Relaxed structures from a DFT study of interstitial Cu at the perfect screw dislocation in Si (Fd-3m)

They can include metastable forms and reference structures, such as a clean host or a free molecule. Learned potentials proposed many of the starting structures, and made any amorphous part.

The defect in the dipole's cell (CuSi576, charge -1), relaxed in r2SCAN:
577
Lattice="20.3435 -18.8596 1.9249 19.8426 18.8596 -1.9245 0 0 15.3992" pbc="T T T"
Si 28.891 9.818 -0.966
Si 13.284 8.964 -0.682
Si 26.656 9.081 -0.748
Si 24.419 5.97 -0.573
Si 13.279 6.609 -0.623
Si 15.502 9.776 -0.553
Si 22.19 9.857 -0.551
Si 24.412 13.013 -0.582
Si 17.76 5.884 -0.471
Si 19.976 6.696 -0.468
Si 19.969 9.051 -0.504
Si 15.501 12.133 -0.517
Si 22.186 12.213 -0.493
Si 17.719 12.939 -0.447
Si 17.788 3.531 -0.333
Si 17.699 15.294 -0.314
Si 19.91 16.109 -0.295
Si 15.738 0.366 -0.031
Si 39.055 0.39 0.007
Si 19.846 18.46 -0.048
Si 13.575 -0.454 0.05
Si 5.595 0.44 0.082
Si 28.764 0.545 0.247
Si 24.632 -3.488 0.376
Si 13.512 -2.812 0.362
Si 5.486 2.783 0.362
Si 34.517 3.473 0.379
Si 26.856 -2.611 0.496
Si 32.296 2.651 0.496
Si 11.326 -3.701 0.644
Si 7.719 3.503 0.615
Si 11.311 -6.02 0.716
Si 7.713 5.876 0.715
Si 30.012 6.674 0.829
Si 29.149 -9.045 0.944
Si 29.145 -6.683 0.885
Si 30.023 9.032 0.911
Si 9.058 -6.683 1.038
Si 9.929 9.003 0.992
Si 27.76 6.01 1.148
Si 9.929 6.642 1.062
Si 31.359 -5.904 1.202
Si 27.735 3.693 1.213
Si 12.162 9.757 1.201
Si 25.544 9.854 1.227
Si 31.35 -3.529 1.3
Si 14.408 5.846 1.347
Si 25.545 12.218 1.293
Si 6.766 -2.665 1.377
Si 12.205 2.674 1.352
Si 16.63 6.651 1.432
Si 23.314 6.727 1.378
Si 16.623 9.007 1.387
Si 23.312 9.08 1.356
Si 18.843 9.814 1.424
Si 14.378 12.914 1.398
Si 4.545 -3.485 1.497
Si 33.58 -2.801 1.539
Si 25.527 2.867 1.453
Si 14.425 3.487 1.49
Si 21.096 5.919 1.462
Si 18.835 12.169 1.471
Si 21.054 12.974 1.458
Si 10.289 -0.551 1.605
Si 18.912 2.747 1.623
Si 21.12 3.565 1.59
Si 21.027 15.327 1.601
Si 33.46 -0.455 1.807
Si 25.468 0.534 1.77
Si 23.318 -0.333 1.866
Si 2.194 0.417 1.906
Si 12.409 0.351 1.885
Si 18.99 0.398 1.895
Si 35.687 0.362 1.907
Si 16.786 -0.426 1.952
Si 6.677 -0.341 2.029
Si 19.153 -16.118 2.177
Si 21.366 -15.305 2.202
Si 21.287 -3.54 2.235
Si 16.842 -2.779 2.191
Si 21.347 -12.95 2.336
Si 19.101 -6.694 2.348
Si 14.629 -3.587 2.293
Si 23.487 -2.676 2.255
Si 35.647 2.706 2.256
Si 4.36 3.571 2.289
Si 16.879 -12.217 2.371
Si 23.567 -12.15 2.417
Si 16.879 -9.858 2.424
Si 19.102 -9.052 2.387
Si 14.639 -5.941 2.422
Si 21.326 -5.896 2.373
Si 14.655 -13.023 2.456
Si 23.569 -9.793 2.455
Si 25.8 -6.638 2.54
Si 10.159 -2.774 2.511
Si 31.13 3.468 2.535
Si 12.415 -9.088 2.617
Si 25.791 -8.992 2.598
Si 12.423 -6.739 2.628
Cu 25.851 -2.396 2.575
Si 28.065 -3.551 2.687
Si 8.814 2.863 2.662
Si 31.141 5.837 2.679
Si 28.038 -5.899 2.767
Si 28.764 0.527 2.766
Si 8.712 0.557 2.934
Si 28.892 9.829 2.89
Si 7.937 -5.866 3.03
Si 28.876 2.838 3.049
Si 32.508 -6.751 3.123
Si 11.06 5.842 3.053
Si 26.655 6.719 3.134
Si 26.661 9.076 3.13
Si 7.95 -3.497 3.153
Si 30.258 -2.77 3.249
Si 11.064 3.477 3.187
Si 13.283 6.633 3.233
Si 13.277 8.995 3.174
Si 24.427 5.95 3.298
Si 19.966 9.042 3.345
Si 15.502 9.784 3.298
Si 22.188 9.847 3.299
Si 15.495 12.14 3.334
Si 24.408 13.001 3.258
Si 24.441 3.601 3.408
Si 17.753 5.876 3.378
Si 19.971 6.687 3.381
Si 22.184 12.203 3.355
Si 17.713 12.946 3.405
Si 34.712 -3.589 3.453
Si 3.394 -2.716 3.48
Si 15.563 2.701 3.47
Si 22.236 2.783 3.532
Si 17.777 3.519 3.513
Si 17.691 15.302 3.539
Si 36.923 -2.781 3.551
Si 26.707 -0.369 3.613
Si 19.903 16.113 3.56
Si 3.24 -0.377 3.82
Si 20.106 -0.391 3.846
Si 36.867 -0.428 3.779
Si 15.609 0.359 3.827
Si 22.292 0.435 3.803
Si 39.075 0.387 3.831
Si 19.827 18.462 3.826
Si 13.385 -0.46 3.932
Si 5.406 0.434 3.901
Si 32.475 0.353 3.853
Si 22.492 -16.093 4.101
Si 18.024 -15.344 4.135
Si 17.961 -3.565 4.132
Si 20.171 -2.742 4.122
Si 30.35 -0.545 4.133
Si 13.497 -2.804 4.211
Si 5.472 2.792 4.215
Si 34.506 3.487 4.241
Si 18.004 -12.988 4.275
Si 24.688 -12.936 4.344
Si 20.225 -12.181 4.27
Si 20.223 -9.824 4.315
Si 15.762 -6.726 4.335
Si 22.45 -6.67 4.324
Si 17.981 -5.92 4.265
Si 24.687 -3.549 4.338
Si 13.53 -12.247 4.426
Si 15.758 -9.084 4.364
Si 22.448 -9.027 4.367
Si 24.682 -5.893 4.436
Si 32.282 2.681 4.374
Si 26.913 -12.161 4.519
Si 13.537 -9.891 4.496
Si 26.916 -9.808 4.54
Si 11.264 -3.526 4.458
Si 7.659 3.678 4.503
Si 11.27 -5.901 4.552
Si 26.974 -2.71 4.598
Si 7.672 5.996 4.583
Si 29.157 -6.725 4.742
Si 30.011 6.646 4.671
Si 29.15 -9.074 4.798
Si 30.018 9.011 4.753
Si 9.053 -6.667 4.897
Si 9.927 6.651 4.912
Si 9.936 9.004 4.851
Si 31.402 -6.03 5.038
Si 27.794 5.877 5.009
Si 31.419 -3.709 5.11
Si 27.794 3.498 5.094
Si 12.161 9.77 5.08
Si 25.529 9.875 5.075
Si 25.531 12.228 5.147
Si 6.774 -2.697 5.198
Si 12.214 2.645 5.23
Si 14.407 5.832 5.194
Si 23.308 6.72 5.232
Si 16.624 9.004 5.236
Si 23.308 9.076 5.21
Si 4.551 -3.502 5.335
Si 25.563 2.773 5.318
Si 14.432 3.47 5.343
Si 21.09 5.916 5.313
Si 16.628 6.645 5.283
Si 18.845 9.813 5.272
Si 18.839 12.17 5.317
Si 14.382 12.915 5.258
Si 21.06 12.979 5.305
Si 33.599 -2.812 5.384
Si 21.112 3.561 5.437
Si 21.037 15.335 5.446
Si 8.692 0.527 5.455
Si 18.903 2.743 5.47
Si 25.682 0.422 5.592
Si 33.651 -0.452 5.685
Si 6.572 -0.374 5.734
Si 23.458 -0.368 5.727
Si 18.971 0.391 5.72
Si 16.782 -0.432 5.754
Si 2.192 0.415 5.805
Si 35.818 0.363 5.762
Si 12.304 0.321 5.878
Si 19.159 -16.123 6.021
Si 21.372 -15.316 6.048
Si 16.832 -2.782 6.031
Si 14.622 -3.594 6.137
Si 21.302 -3.529 6.074
Si 23.514 -2.7 6.137
Si 35.666 2.704 6.097
Si 4.356 3.568 6.146
Si 21.351 -12.961 6.184
Si 16.879 -12.211 6.223
Si 19.102 -9.049 6.239
Si 19.101 -6.692 6.2
Si 21.323 -5.886 6.218
Si 14.655 -13.015 6.316
Si 23.572 -12.164 6.269
Si 16.879 -9.854 6.276
Si 23.569 -9.811 6.307
Si 14.636 -5.949 6.262
Si 12.406 -9.091 6.439
Si 12.412 -6.733 6.429
Si 25.798 -6.693 6.4
Si 8.823 2.747 6.369
Si 31.111 3.476 6.418
Si 25.8 -9.046 6.451
Si 10.168 -2.885 6.504
Si 31.128 5.847 6.539
Si 28.034 -5.957 6.622
Si 28.07 -3.615 6.556
Si 30.349 -0.588 6.656
Si 28.889 9.813 6.733
Si 10.27 -0.58 6.782
Si 7.919 -5.863 6.889
Si 11.044 5.835 6.9
Si 26.649 6.721 6.935
Si 32.505 -6.734 7.021
Si 7.919 -3.498 7.032
Si 30.292 -2.898 6.97
Si 28.898 2.748 7.046
Si 11.032 3.469 7.012
Si 13.285 8.963 7.019
Si 26.654 9.071 6.951
Si 24.433 5.924 7.136
Si 13.278 6.607 7.078
Si 15.502 9.775 7.148
Si 22.19 9.856 7.149
Si 24.411 13.013 7.118
Si 24.447 3.565 7.247
Si 17.759 5.882 7.23
Si 19.976 6.692 7.232
Si 19.969 9.048 7.197
Si 15.502 12.133 7.184
Si 22.186 12.212 7.207
Si 34.71 -3.591 7.31
Si 3.414 -2.718 7.322
Si 15.578 2.707 7.328
Si 17.719 12.941 7.253
Si 36.918 -2.778 7.412
Si 22.232 2.77 7.373
Si 17.787 3.527 7.367
Si 17.7 15.295 7.386
Si 19.91 16.112 7.404
Si 26.66 -0.401 7.648
Si 32.384 0.317 7.559
Si 22.286 0.416 7.608
Si 13.573 -0.455 7.748
Si 3.369 -0.375 7.678
Si 20.081 -0.401 7.673
Si 36.866 -0.429 7.677
Si 15.736 0.365 7.667
Si 39.056 0.391 7.705
Si 19.846 18.462 7.651
Si 5.595 0.438 7.783
Si 22.486 -16.092 7.962
Si 18.034 -15.337 7.979
Si 17.951 -3.563 7.977
Si 20.163 -2.75 7.958
Si 28.765 0.525 7.963
Si 18.01 -12.983 8.121
Si 20.23 -12.179 8.116
Si 17.971 -5.919 8.113
Si 24.654 -3.512 8.109
Si 13.509 -2.813 8.06
Si 5.486 2.782 8.064
Si 34.516 3.471 8.079
Si 24.69 -12.937 8.206
Si 20.225 -9.824 8.162
Si 15.752 -9.081 8.215
Si 22.447 -9.023 8.212
Si 15.751 -6.724 8.185
Si 22.445 -6.666 8.166
Si 32.297 2.647 8.196
Si 13.519 -12.231 8.28
Si 13.523 -9.866 8.344
Si 24.669 -5.87 8.266
Si 11.324 -3.703 8.343
Si 26.874 -2.705 8.294
Si 7.72 3.499 8.317
Si 26.908 -12.146 8.423
Si 26.915 -9.799 8.425
Si 11.31 -6.022 8.415
Si 7.714 5.871 8.42
Si 30.01 6.669 8.53
Si 29.159 -6.719 8.603
Si 30.021 9.028 8.61
Si 29.156 -9.073 8.659
Si 9.057 -6.688 8.737
Si 9.933 8.993 8.704
Si 27.758 6.002 8.848
Si 9.93 6.634 8.77
Si 31.367 -5.916 8.906
Si 27.742 3.681 8.915
Si 12.164 9.753 8.905
Si 25.544 9.852 8.924
Si 31.372 -3.54 9.007
Si 14.408 5.845 9.047
Si 25.545 12.216 8.992
Si 6.765 -2.665 9.077
Si 12.204 2.672 9.052
Si 16.628 6.65 9.131
Si 23.317 6.717 9.07
Si 16.623 9.007 9.087
Si 23.314 9.074 9.052
Si 18.842 9.816 9.122
Si 14.381 12.913 9.1
Si 4.545 -3.485 9.197
Si 33.594 -2.803 9.242
Si 25.555 2.792 9.183
Si 14.423 3.486 9.189
Si 21.098 5.913 9.16
Si 18.835 12.171 9.17
Si 21.052 12.979 9.155
Si 10.288 -0.552 9.304
Si 18.911 2.742 9.322
Si 21.121 3.556 9.286
Si 21.026 15.33 9.3
Si 33.47 -0.457 9.507
Si 25.501 0.43 9.487
Si 16.783 -0.429 9.65
Si 23.335 -0.379 9.592
Si 12.408 0.35 9.585
Si 2.195 0.419 9.605
Si 18.987 0.391 9.592
Si 35.694 0.363 9.606
Si 6.677 -0.342 9.729
Si 19.153 -16.118 9.876
Si 21.365 -15.304 9.902
Si 21.286 -3.537 9.918
Si 16.837 -2.782 9.888
Si 21.347 -12.95 10.036
Si 19.095 -6.699 10.046
Si 14.626 -3.589 9.991
Si 23.497 -2.719 9.963
Si 35.651 2.707 9.955
Si 4.36 3.574 9.989
Si 16.878 -12.219 10.07
Si 23.566 -12.15 10.117
Si 16.876 -9.86 10.123
Si 19.099 -9.055 10.086
Si 14.637 -5.944 10.121
Si 21.314 -5.892 10.064
Si 14.654 -13.025 10.155
Si 23.569 -9.792 10.155
Si 25.795 -6.634 10.24
Si 10.159 -2.775 10.211
Si 31.146 3.481 10.239
Si 12.414 -9.09 10.317
Si 25.79 -8.989 10.299
Si 12.421 -6.742 10.328
Si 28.041 -3.507 10.328
Si 28.032 -5.876 10.446
Si 8.815 2.861 10.363
Si 31.149 5.848 10.381
Si 28.792 0.557 10.487
Si 8.712 0.555 10.636
Si 28.893 9.83 10.589
Si 7.937 -5.867 10.729
Si 32.512 -6.755 10.827
Si 28.896 2.865 10.758
Si 11.062 5.837 10.757
Si 26.657 6.722 10.832
Si 26.661 9.078 10.828
Si 7.95 -3.498 10.852
Si 30.252 -2.778 10.939
Si 11.064 3.473 10.89
Si 13.284 6.631 10.935
Si 13.279 8.994 10.877
Si 24.429 5.95 10.991
Si 19.966 9.045 11.041
Si 15.503 9.784 10.999
Si 22.186 9.853 10.99
Si 15.496 12.14 11.035
Si 24.409 13.002 10.956
Si 24.442 3.599 11.1
Si 17.752 5.876 11.076
Si 19.97 6.69 11.074
Si 22.184 12.207 11.05
Si 17.714 12.947 11.105
Si 34.717 -3.59 11.158
Si 3.394 -2.715 11.179
Si 15.562 2.7 11.168
Si 22.235 2.783 11.231
Si 17.775 3.519 11.21
Si 17.692 15.303 11.241
Si 36.926 -2.78 11.253
Si 19.903 16.114 11.261
Si 26.753 -0.333 11.378
Si 3.24 -0.375 11.52
Si 20.101 -0.393 11.545
Si 36.87 -0.427 11.48
Si 15.607 0.357 11.525
Si 22.287 0.433 11.501
Si 39.077 0.39 11.532
Si 19.827 18.463 11.527
Si 13.384 -0.462 11.631
Si 5.407 0.436 11.6
Si 32.49 0.357 11.551
Si 22.492 -16.091 11.801
Si 18.026 -15.342 11.834
Si 17.958 -3.565 11.828
Si 20.166 -2.744 11.808
Si 30.37 -0.549 11.825
Si 13.499 -2.805 11.911
Si 5.473 2.793 11.914
Si 34.514 3.49 11.941
Si 18.005 -12.985 11.974
Si 24.688 -12.933 12.045
Si 20.227 -12.177 11.97
Si 20.225 -9.819 12.014
Si 15.762 -6.725 12.035
Si 22.446 -6.654 12.015
Si 17.98 -5.92 11.963
Si 24.645 -3.479 11.954
Si 13.536 -12.241 12.126
Si 15.759 -9.081 12.064
Si 22.448 -9.015 12.064
Si 24.668 -5.843 12.118
Si 26.86 -2.648 12.096
Si 32.292 2.685 12.075
Si 26.912 -12.155 12.22
Si 13.54 -9.887 12.195
Si 26.914 -9.799 12.24
Si 11.266 -3.526 12.158
Si 7.659 3.68 12.202
Si 11.27 -5.901 12.252
Si 7.672 5.998 12.281
Si 29.148 -6.692 12.433
Si 30.017 6.656 12.371
Si 29.143 -9.051 12.493
Si 9.932 9.017 12.544
Si 30.021 9.019 12.454
Si 9.054 -6.667 12.596
Si 9.925 6.659 12.608
Si 31.401 -6.023 12.736
Si 27.799 5.894 12.71
Si 31.413 -3.703 12.808
Si 27.801 3.522 12.8
Si 12.159 9.775 12.778
Si 25.53 9.878 12.773
Si 25.532 12.23 12.845
Si 6.775 -2.697 12.897
Si 12.216 2.642 12.93
Si 14.409 5.831 12.895
Si 23.302 6.738 12.916
Si 16.625 9.004 12.935
Si 23.305 9.088 12.9
Si 4.552 -3.501 13.034
Si 25.557 2.831 13.026
Si 14.433 3.469 13.043
Si 21.087 5.927 13.005
Si 16.629 6.646 12.981
Si 18.846 9.814 12.97
Si 18.841 12.17 13.016
Si 14.379 12.917 12.958
Si 21.061 12.979 13.003
Si 33.596 -2.809 13.083
Si 21.106 3.575 13.128
Si 21.038 15.334 13.146
Si 8.693 0.527 13.156
Si 18.901 2.748 13.166
Si 25.666 0.499 13.298
Si 6.572 -0.374 13.433
Si 33.655 -0.449 13.387
Si 23.453 -0.341 13.431
Si 18.966 0.396 13.417
Si 16.781 -0.43 13.453
Si 2.193 0.417 13.505
Si 35.821 0.365 13.464
Si 12.306 0.319 13.579
Si 19.161 -16.12 13.721
Si 21.374 -15.312 13.748
Si 16.837 -2.78 13.732
Si 14.626 -3.593 13.839
Si 21.294 -3.517 13.769
Si 23.499 -2.682 13.805
Si 35.67 2.706 13.798
Si 4.357 3.572 13.844
Si 21.353 -12.956 13.884
Si 16.882 -12.208 13.923
Si 19.104 -9.045 13.939
Si 19.104 -6.688 13.9
Si 21.324 -5.876 13.916
Si 14.66 -13.012 14.017
Si 23.573 -12.154 13.967
Si 16.882 -9.851 13.976
Si 23.569 -9.797 14.003
Si 14.639 -5.947 13.963
Si 12.409 -9.087 14.139
Si 25.797 -9.016 14.143
Si 12.414 -6.73 14.13
Si 25.789 -6.651 14.084
Si 28.027 -3.514 14.137
Si 8.823 2.748 14.067
Si 31.118 3.486 14.114
Si 10.169 -2.884 14.204
Si 31.134 5.855 14.238
Si 28.015 -5.879 14.295
Si 30.348 -0.576 14.343
Si 10.271 -0.58 14.483
Si 7.92 -5.861 14.588
Si 11.044 5.838 14.594
Si 26.647 6.734 14.636
Si 32.501 -6.729 14.721
Si 7.92 -3.497 14.731
Si 30.266 -2.881 14.653
Si 28.906 2.767 14.747
Si 11.032 3.471 14.708
Si 24.422 3.631 14.935
Si 34.704 -3.589 15.01
Si 3.414 -2.718 15.021
Si 15.581 2.708 15.028
Si 36.914 -2.779 15.112
Si 22.222 2.803 15.063
Si 26.623 -0.297 15.327
Si 32.381 0.324 15.256
Si 22.273 0.456 15.298
Si 3.37 -0.375 15.378
Si 20.079 -0.385 15.372
Si 36.865 -0.429 15.379
Si 22.487 -16.09 15.662
Si 18.037 -15.335 15.68
Si 17.962 -3.556 15.681
Si 20.175 -2.734 15.662
Si 18.013 -12.981 15.822
Si 20.232 -12.175 15.816
Si 17.978 -5.914 15.814
Si 24.69 -12.932 15.903
Si 20.229 -9.818 15.862
Si 15.756 -9.077 15.915
Si 22.451 -9.014 15.913
Si 15.757 -6.72 15.887
Si 22.451 -6.654 15.866
Si 13.523 -12.226 15.979
Si 13.527 -9.861 16.044
Si 24.673 -5.847 15.969
Si 26.907 -12.135 16.117
Si 26.913 -9.785 16.115
